Relaxed structures from a DFT study of the Σ5 (110)/(7-10)[001] asymmetric tilt grain boundary in bcc W

They can include metastable forms and reference structures, such as a clean host or a free molecule. Learned potentials proposed many of the starting structures, and made any amorphous part.

One form of the boundary (W67), relaxed in r2SCAN:
67
Lattice="3.169 0 0.0022 -1.5845 11.2041 -0.0018 0.6617 -4.3645 30.6693" pbc="T T T"
W 1.584 0 0
W 0.003 2.253 -0.002
W 1.606 4.488 0.003
W 1.602 8.949 0.001
W 3.171 0.003 2.224
W 1.591 2.259 2.232
W -0.004 8.948 2.236
W 0.001 4.492 2.263
W 1.578 6.712 2.255
W 1.579 -0.004 4.42
W 0.025 2.275 4.446
W -0.016 6.699 4.512
W 1.571 8.944 4.462
W 1.588 4.503 4.552
W 3.109 -0.054 6.596
W 1.672 2.277 6.604
W 1.497 6.737 6.722
W -0.024 8.936 6.718
W 0.06 4.491 7.017
W 0.259 1.599 8.635
W -1.327 9.761 8.889
W 2.147 6.436 9.186
W 1.901 3.48 9.67
W 1.882 0.26 10.3
W 0.352 8.317 10.576
W 0.382 5.201 11.023
W 0.326 2.102 11.588
W 0.329 -1.083 12.024
W 1.949 7.007 12.379
W 1.923 3.885 12.853
W 1.916 0.735 13.35
W 0.344 8.787 13.762
W 0.35 5.66 14.187
W 0.338 2.524 14.685
W 0.333 -0.614 15.134
W 1.934 7.452 15.535
W 1.93 4.314 15.983
W 1.917 1.178 16.482
W 1.924 -1.95 16.906
W 0.351 6.102 17.318
W 0.344 2.953 17.816
W 0.318 -0.169 18.289
W 1.939 7.92 18.645
W 1.941 4.735 19.081
W 1.885 1.636 19.646
W 1.915 -1.48 20.093
W 0.386 6.577 20.369
W 0.366 3.357 20.999
W 0.12 0.401 21.482
W 3.594 -2.924 21.779
W 2.008 5.239 22.033
W 2.207 2.347 23.651
W 0.771 0.101 23.947
W 2.291 -2.099 23.951
W 0.595 4.56 24.064
W -0.841 6.892 24.073
W 0.679 2.335 26.117
W 0.696 -2.106 26.206
W 2.283 0.139 26.157
W 2.242 4.563 26.222
W 0.689 6.842 26.248
W 2.271 -2.11 28.432
W 0.689 0.126 28.413
W 2.266 2.345 28.405
W 0.676 4.578 28.437
W -0.904 6.835 28.445
W 0.661 2.349 30.665

One form of the boundary (W63), relaxed in r2SCAN:
63
Lattice="3.169 0 -0.0036 -1.5845 11.2041 0.0008 -0.6722 3.6878 28.8807" pbc="T T T"
W 0.784 2.264 1.109
W 2.376 4.495 1.139
W 0.799 6.708 1.129
W -0.788 8.943 1.114
W 0.788 11.205 1.111
W 2.351 2.277 3.328
W 0.805 8.942 3.345
W -0.786 11.2 3.301
W 0.788 4.504 3.432
W -0.776 6.697 3.392
W 0.701 2.277 5.483
W 0.856 11.15 5.483
W 0.881 6.736 5.606
W -0.767 8.936 5.594
W 2.312 4.491 5.9
W 2.107 1.598 7.517
W 0.524 9.752 7.773
W 0.217 6.431 8.069
W 0.465 3.479 8.55
W -1.1 11.457 9.175
W -1.155 8.31 9.458
W 1.982 5.198 9.909
W 2.04 2.096 10.465
W 0.453 10.113 10.904
W 0.418 7.001 11.269
W 0.442 3.882 11.732
W -1.136 11.929 12.222
W -1.146 8.778 12.646
W 2.017 5.659 13.078
W 2.025 2.519 13.552
W 0.447 10.572 14.014
W 0.44 7.445 14.44
W 0.433 4.318 14.866
W -1.145 12.37 15.329
W -1.137 9.23 15.802
W 2.026 6.111 16.234
W 2.016 2.96 16.658
W 0.438 11.007 17.148
W 0.462 7.888 17.611
W 0.427 4.776 17.976
W -1.16 12.793 18.415
W -1.103 9.692 18.971
W 2.034 6.579 19.422
W 1.98 3.432 19.705
W 0.415 11.41 20.33
W 0.662 8.458 20.811
W 0.356 5.137 21.107
W -1.227 13.291 21.363
W -1.432 10.398 22.98
W 1.646 5.953 23.286
W -0.001 8.153 23.274
W 0.024 3.74 23.397
W 0.179 12.613 23.397
W 0.092 10.385 25.448
W 0.075 5.947 25.535
W 1.656 8.192 25.488
W 1.666 3.689 25.579
W -1.471 12.612 25.552
W -1.496 10.394 27.742
W 0.092 3.684 27.769
W 1.668 5.946 27.766
W 0.081 8.181 27.751
W 0.096 12.626 27.772

One form of the boundary (W67), relaxed in r2SCAN:
67
Lattice="3.169 0 0.001 -1.5845 11.2041 0.0002 -0.9232 2.359 30.6706" pbc="T T T"
W 1.584 0 0
W 0.001 2.244 0.018
W 1.597 4.485 0.004
W 1.582 6.711 2.231
W 0.002 8.965 2.221
W -1.579 11.217 2.232
W 1.585 2.251 2.266
W -0.006 4.475 2.259
W 1.579 8.959 4.417
W 0.024 11.238 4.446
W 1.568 4.459 4.512
W -0.013 6.705 4.462
W 0.003 2.261 4.556
W -0.058 8.91 6.595
W -1.498 11.239 6.606
W -0.089 4.496 6.722
W 1.56 6.697 6.717
W 1.642 2.252 7.017
W 0.254 10.563 8.635
W 0.253 7.523 8.892
W 0.554 4.199 9.188
W 0.311 1.241 9.671
W -1.293 9.226 10.301
W 1.93 6.079 10.577
W 1.96 2.962 11.023
W 0.32 11.068 11.589
W 0.322 7.883 12.025
W 0.358 4.768 12.38
W 0.333 1.646 12.854
W -1.259 9.701 13.352
W 1.922 6.549 13.763
W 1.929 3.421 14.188
W 0.332 11.49 14.686
W 0.327 8.352 15.135
W 0.343 5.213 15.536
W 0.339 2.075 15.985
W -1.258 10.144 16.483
W -1.251 7.016 16.907
W 1.929 3.864 17.319
W 0.338 11.919 17.817
W 0.313 8.797 18.29
W 0.348 5.682 18.645
W 0.351 2.497 19.082
W -1.29 10.603 19.648
W -1.26 7.486 20.093
W 1.964 4.34 20.369
W 0.36 12.325 21
W 0.117 9.366 21.483
W 0.418 6.042 21.779
W 0.417 3.002 22.035
W -0.971 11.313 23.653
W 0.76 9.069 23.949
W -0.889 6.868 23.954
W 2.169 2.326 24.065
W 0.729 4.655 24.075
W 0.668 11.304 26.115
W 0.647 2.327 26.224
W 0.684 6.86 26.209
W -0.897 9.106 26.159
W -0.909 4.606 26.253
W 2.25 2.348 28.438
W -0.911 6.854 28.439
W 0.677 9.091 28.411
W -0.914 11.314 28.405
W 0.668 4.601 28.45
W -0.926 9.08 30.667
W 0.67 11.321 30.652

One form of the boundary (W71), relaxed in r2SCAN:
71
Lattice="3.169 0 -0.0004 -1.5845 11.2041 0.0021 -0.3869 -0.6394 32.5465" pbc="T T T"
W 1.589 1.128 1.1
W 0.005 3.374 1.116
W 1.577 5.605 1.131
W -0.003 7.829 1.132
W 1.584 10.075 1.125
W 0.013 1.138 3.304
W -0.01 10.068 3.341
W 1.58 3.388 3.37
W -0.007 5.588 3.399
W 1.574 7.821 3.387
W 1.648 1.142 5.449
W 0.01 7.814 5.618
W 1.487 10.07 5.579
W 0.028 3.347 5.664
W 1.531 5.583 5.686
W 0.344 0.762 7.587
W -1.041 8.815 7.846
W 1.701 3.145 7.951
W -0.453 5.595 8.028
W 0.491 10.585 9.194
W 0.652 7.466 9.563
W 0.651 4.392 10.029
W 0.546 1.314 10.411
W -1.003 9.297 10.949
W -0.938 6.175 11.346
W 2.164 3.039 11.774
W 2.163 -0.078 12.238
W 0.604 7.966 12.709
W 0.613 4.837 13.15
W 0.583 1.707 13.575
W -0.993 9.777 14.036
W -0.98 6.63 14.485
W 2.179 3.488 14.921
W 2.18 0.353 15.373
W 0.597 8.421 15.831
W 0.597 5.285 16.273
W 0.596 2.149 16.715
W -0.987 10.217 17.174
W -0.985 7.082 17.625
W 2.173 3.94 18.062
W 2.186 0.793 18.51
W 0.61 8.863 18.971
W 0.581 5.733 19.396
W 0.589 2.604 19.837
W -0.97 10.648 20.309
W -0.971 7.531 20.773
W 2.131 4.395 21.2
W 2.196 1.273 21.597
W 0.647 9.256 22.136
W 0.542 6.178 22.518
W 0.541 3.104 22.983
W 0.702 -0.015 23.352
W 1.646 4.975 24.519
W -0.508 7.425 24.596
W 2.234 1.755 24.7
W 0.849 9.808 24.959
W 1.183 2.756 26.929
W -0.338 4.987 26.86
W 1.165 7.223 26.883
W -0.294 0.5 26.968
W -0.455 9.428 27.098
W 1.2 4.982 29.148
W 1.203 0.502 29.205
W -0.381 2.749 29.16
W -0.387 7.182 29.177
W 1.18 9.432 29.242
W -0.391 0.495 31.422
W 1.197 2.741 31.415
W -0.383 4.965 31.415
W 1.188 7.196 31.431
W -0.396 9.442 31.447

One form of the boundary (W72), relaxed in r2SCAN:
72
Lattice="3.169 0 0.0003 -1.5845 11.2041 -0.0027 0.6533 2.3639 32.911" pbc="T T T"
W -0.001 1.123 1.145
W 1.579 3.35 1.146
W 0.001 5.595 1.111
W 1.588 7.85 1.097
W 0.005 10.095 1.1
W 1.572 5.585 3.345
W -0.004 7.839 3.295
W 1.609 10.117 3.324
W 1.587 1.137 3.437
W -0.017 3.338 3.393
W 1.53 7.789 5.473
W 0.085 10.117 5.484
W 1.493 3.373 5.604
W -0.023 5.576 5.599
W 0.055 1.132 5.897
W 1.833 9.441 7.513
W 1.831 6.402 7.772
W 2.128 3.075 8.074
W 0.307 11.324 8.554
W 0.285 8.104 9.177
W 0.341 4.955 9.452
W 0.371 1.84 9.904
W 1.898 9.947 10.466
W 1.902 6.759 10.902
W 1.936 3.645 11.266
W 0.327 11.731 11.737
W 0.32 8.579 12.225
W 0.331 5.423 12.637
W 0.337 2.302 13.073
W 1.911 10.373 13.559
W 1.91 7.225 14.006
W 1.918 4.086 14.428
W 0.33 12.164 14.878
W 0.327 9.026 15.343
W 0.329 5.881 15.774
W 0.329 2.743 16.223
W 1.912 10.817 16.688
W 1.912 7.679 17.138
W 1.914 4.534 17.569
W 1.911 1.397 18.033
W 0.323 9.475 18.483
W 0.331 6.335 18.905
W 0.329 3.187 19.353
W 1.904 11.259 19.838
W 1.91 8.137 20.274
W 1.92 4.982 20.686
W 1.914 1.83 21.174
W 0.305 9.915 21.645
W 0.339 6.801 22.009
W 0.343 3.613 22.446
W 1.87 11.72 23.007
W 1.9 8.605 23.46
W 1.956 5.457 23.734
W 1.934 2.237 24.358
W 0.113 10.485 24.837
W 0.41 7.158 25.14
W 0.408 4.119 25.398
W 2.185 12.429 27.014
W 2.264 7.984 27.312
W 0.747 10.187 27.307
W 2.156 3.444 27.427
W 0.711 5.772 27.439
W 2.257 10.222 29.518
W 0.654 12.423 29.474
W 0.632 3.444 29.587
W 2.244 5.721 29.616
W 0.668 7.976 29.567
W 2.236 3.465 31.811
W 0.652 5.71 31.814
W 2.24 7.966 31.8
W 0.662 10.211 31.765
W 2.242 12.437 31.766
